Relaxed structures: Ag2ZnGeTe4

In Ag2ZnGeTe4, every Ag atom was replaced by Li, Na or Au. Each began in the structure of Ag2ZnGeTe4, and the atoms and the lattice relaxed within its symmetry.

Ag2ZnGeTe4 (I-4), relaxed in SCAN+rVV10 (VASP):
{"group": "I-4", "cell": {"a": 6.273, "c": 12.032}, "sites": [["Ag", "2a", 0, 0, 0], ["Ag", "2d", 0, 0.5, 0.75], ["Ge", "2c", 0, 0.5, 0.25], ["Te", "8g", 0.2337, 0.2527, 0.3762], ["Zn", "2b", 0, 0, 0.5]]}

Ag2ZnGeTe4 (I-4), relaxed in HISS+SOC (our DFT code):
{"group": "I-4", "cell": {"a": 6.352, "c": 12.061}, "sites": [["Ag", "2a", 0, 0, 0], ["Ag", "2d", 0, 0.5, 0.75], ["Ge", "2c", 0, 0.5, 0.25], ["Te", "8g", 0.2264, 0.2562, 0.3748], ["Zn", "2b", 0, 0, 0.5]]}

Ag2ZnGeTe4 (I-4), relaxed in vdW-DF-cx (SIESTA):
{"group": "I-4", "cell": {"a": 6.332, "c": 12.063}, "sites": [["Ag", "2a", 0, 0, 0], ["Ag", "2d", 0, 0.5, 0.75], ["Ge", "2c", 0, 0.5, 0.25], ["Te", "8g", 0.236, 0.2501, 0.3771], ["Zn", "2b", 0, 0, 0.5]]}

Li2ZnGeTe4 (I-4), relaxed in HISS+SOC (our DFT code):
{"group": "I-4", "cell": {"a": 6.358, "c": 11.734}, "sites": [["Ge", "2c", 0, 0.5, 0.25], ["Li", "2a", 0, 0, 0], ["Li", "2d", 0, 0.5, 0.75], ["Te", "8g", 0.2299, 0.2596, 0.3759], ["Zn", "2b", 0, 0, 0.5]]}

Na2ZnGeTe4 (I-4), relaxed in PBEsol (our DFT code):
{"group": "I-4", "cell": {"a": 7.252, "c": 9.897}, "sites": [["Ge", "2c", 0, 0.5, 0.25], ["Na", "2a", 0, 0, 0], ["Na", "2d", 0, 0.5, 0.75], ["Te", "8g", 0.191, 0.2606, 0.385], ["Zn", "2b", 0, 0, 0.5]]}

Na2ZnGeTe4 (I-4), relaxed in SCAN+rVV10 (VASP):
{"group": "I-4", "cell": {"a": 7.244, "c": 9.892}, "sites": [["Ge", "2c", 0, 0.5, 0.25], ["Na", "2a", 0, 0, 0], ["Na", "2d", 0, 0.5, 0.75], ["Te", "8g", 0.1921, 0.2606, 0.3845], ["Zn", "2b", 0, 0, 0.5]]}

Na2ZnGeTe4 (I-4), relaxed in HISS+SOC (our DFT code):
{"group": "I-4", "cell": {"a": 7.152, "c": 10.517}, "sites": [["Ge", "2c", 0, 0.5, 0.25], ["Na", "2a", 0, 0, 0], ["Na", "2d", 0, 0.5, 0.75], ["Te", "8g", 0.1901, 0.2622, 0.3804], ["Zn", "2b", 0, 0, 0.5]]}

Au2ZnGeTe4 (I-4), relaxed in HISS+SOC (our DFT code):
{"group": "I-4", "cell": {"a": 6.193, "c": 12.219}, "sites": [["Au", "2a", 0, 0, 0], ["Au", "2d", 0, 0.5, 0.75], ["Ge", "2c", 0, 0.5, 0.25], ["Te", "8g", 0.2377, 0.254, 0.3746], ["Zn", "2b", 0, 0, 0.5]]}

Au2ZnGeTe4 (I-4), relaxed in vdW-DF-cx (SIESTA):
{"group": "I-4", "cell": {"a": 6.281, "c": 12.216}, "sites": [["Au", "2a", 0, 0, 0], ["Au", "2d", 0, 0.5, 0.75], ["Ge", "2c", 0, 0.5, 0.25], ["Te", "8g", 0.241, 0.2479, 0.3773], ["Zn", "2b", 0, 0, 0.5]]}

Au2ZnGeTe4 (I-4), held on the lattice of Ag2ZnGeTe4, relaxed in r2SCAN (our DFT code):
{"group": "I-4", "cell": {"a": 6.355, "c": 12.098}, "sites": [["Au", "2a", 0, 0, 0], ["Au", "2d", 0, 0.5, 0.75], ["Ge", "2c", 0, 0.5, 0.25], ["Te", "8g", 0.2396, 0.2518, 0.3759], ["Zn", "2b", 0, 0, 0.5]]}

Au2ZnGeTe4 (I-4), held on the lattice of Ag2ZnGeTe4, relaxed in PBEsol (our DFT code):
{"group": "I-4", "cell": {"a": 6.26, "c": 12.084}, "sites": [["Au", "2a", 0, 0, 0], ["Au", "2d", 0, 0.5, 0.75], ["Ge", "2c", 0, 0.5, 0.25], ["Te", "8g", 0.2425, 0.2498, 0.3765], ["Zn", "2b", 0, 0, 0.5]]}

Au2ZnGeTe4 (I-4), held on the lattice of Ag2ZnGeTe4, relaxed in SCAN+rVV10 (VASP):
{"group": "I-4", "cell": {"a": 6.273, "c": 12.031}, "sites": [["Au", "2a", 0, 0, 0], ["Au", "2d", 0, 0.5, 0.75], ["Ge", "2c", 0, 0.5, 0.25], ["Te", "8g", 0.2477, 0.2501, 0.3765], ["Zn", "2b", 0, 0, 0.5]]}

Au2ZnGeTe4 (I-4), held on the lattice of Ag2ZnGeTe4, relaxed in HSE06 (our DFT code):
{"group": "I-4", "cell": {"a": 6.373, "c": 12.129}, "sites": [["Au", "2a", 0, 0, 0], ["Au", "2d", 0, 0.5, 0.75], ["Ge", "2c", 0, 0.5, 0.25], ["Te", "8g", 0.2381, 0.2546, 0.3749], ["Zn", "2b", 0, 0, 0.5]]}

Au2ZnGeTe4 (I-4), held on the lattice of Ag2ZnGeTe4, relaxed in HISS+SOC (our DFT code):
{"group": "I-4", "cell": {"a": 6.352, "c": 12.061}, "sites": [["Au", "2a", 0, 0, 0], ["Au", "2d", 0, 0.5, 0.75], ["Ge", "2c", 0, 0.5, 0.25], ["Te", "8g", 0.2379, 0.2549, 0.3748], ["Zn", "2b", 0, 0, 0.5]]}
